Relaxed crystal structures

Cs2LiLuCl6 (Fm-3m), relaxed in HSE06:
{"group": "Fm-3m", "cell": {"a": 10.494}, "sites": [["Cs", "8c", 0.25, 0.25, 0.25], ["Li", "4a", 0, 0, 0], ["Lu", "4b", 0.5, 0.5, 0.5], ["Cl", "24e", 0.2527, 0, 0]]}

Cs2LiScCl6 (Fm-3m), relaxed in HSE06:
{"group": "Fm-3m", "cell": {"a": 10.342}, "sites": [["Cs", "8c", 0.25, 0.25, 0.25], ["Li", "4a", 0, 0, 0], ["Sc", "4b", 0.5, 0.5, 0.5], ["Cl", "24e", 0.2582, 0, 0]]}

Cs2AgInCl6 (Fm-3m), relaxed in HSE06:
{"group": "Fm-3m", "cell": {"a": 10.6}, "sites": [["Cs", "8c", 0.25, 0.25, 0.25], ["Ag", "4a", 0, 0, 0], ["In", "4b", 0.5, 0.5, 0.5], ["Cl", "24e", 0.2611, 0, 0]]}

Cs2LiAlCl6 (Fm-3m), relaxed in HSE06:
{"group": "Fm-3m", "cell": {"a": 10.143}, "sites": [["Cs", "8c", 0.25, 0.25, 0.25], ["Li", "4a", 0, 0, 0], ["Al", "4b", 0.5, 0.5, 0.5], ["Cl", "24e", 0.2682, 0, 0]]}

Cs2CuScCl6 (Fm-3m), relaxed in HSE06:
{"group": "Fm-3m", "cell": {"a": 10.273}, "sites": [["Cs", "8c", 0.25, 0.25, 0.25], ["Cu", "4a", 0, 0, 0], ["Sc", "4b", 0.5, 0.5, 0.5], ["Cl", "24e", 0.2561, 0, 0]]}

Cs2AgMoCl6 (Fm-3m), relaxed in HSE06:
{"group": "Fm-3m", "cell": {"a": 10.474}, "sites": [["Cs", "8c", 0.25, 0.25, 0.25], ["Ag", "4a", 0, 0, 0], ["Mo", "4b", 0.5, 0.5, 0.5], ["Cl", "24e", 0.2652, 0, 0]]}

Cs2CuMoCl6 (Fm-3m), relaxed in HSE06:
{"group": "Fm-3m", "cell": {"a": 10.198}, "sites": [["Cs", "8c", 0.25, 0.25, 0.25], ["Cu", "4a", 0, 0, 0], ["Mo", "4b", 0.5, 0.5, 0.5], ["Cl", "24e", 0.2577, 0, 0]]}

Cs2MgZnCl6 (Fm-3m), relaxed in HSE06:
{"group": "Fm-3m", "cell": {"a": 10.137}, "sites": [["Cs", "8c", 0.25, 0.25, 0.25], ["Zn", "4a", 0, 0, 0], ["Mg", "4b", 0.5, 0.5, 0.5], ["Cl", "24e", 0.248, 0, 0]]}

Cs2CuTiCl6 (I4/mmm), relaxed in HSE06:
{"group": "I4/mmm", "cell": {"a": 7.083, "c": 10.756}, "sites": [["Cs", "4d", 0, 0.5, 0.25], ["Cu", "2a", 0, 0, 0], ["Ti", "2b", 0, 0, 0.5], ["Cl", "4e", 0, 0, 0.2782], ["Cl", "8h", 0.2516, 0.2516, 0]]}

Cs2CuScCl6 (I4/mmm), no spin, relaxed in HSE06:
{"group": "I4/mmm", "cell": {"a": 7.127, "c": 10.845}, "sites": [["Cs", "4d", 0, 0.5, 0.25], ["Cu", "2a", 0, 0, 0], ["Sc", "2b", 0, 0, 0.5], ["Cl", "4e", 0, 0, 0.2713], ["Cl", "8h", 0.2503, 0.2503, 0]]}
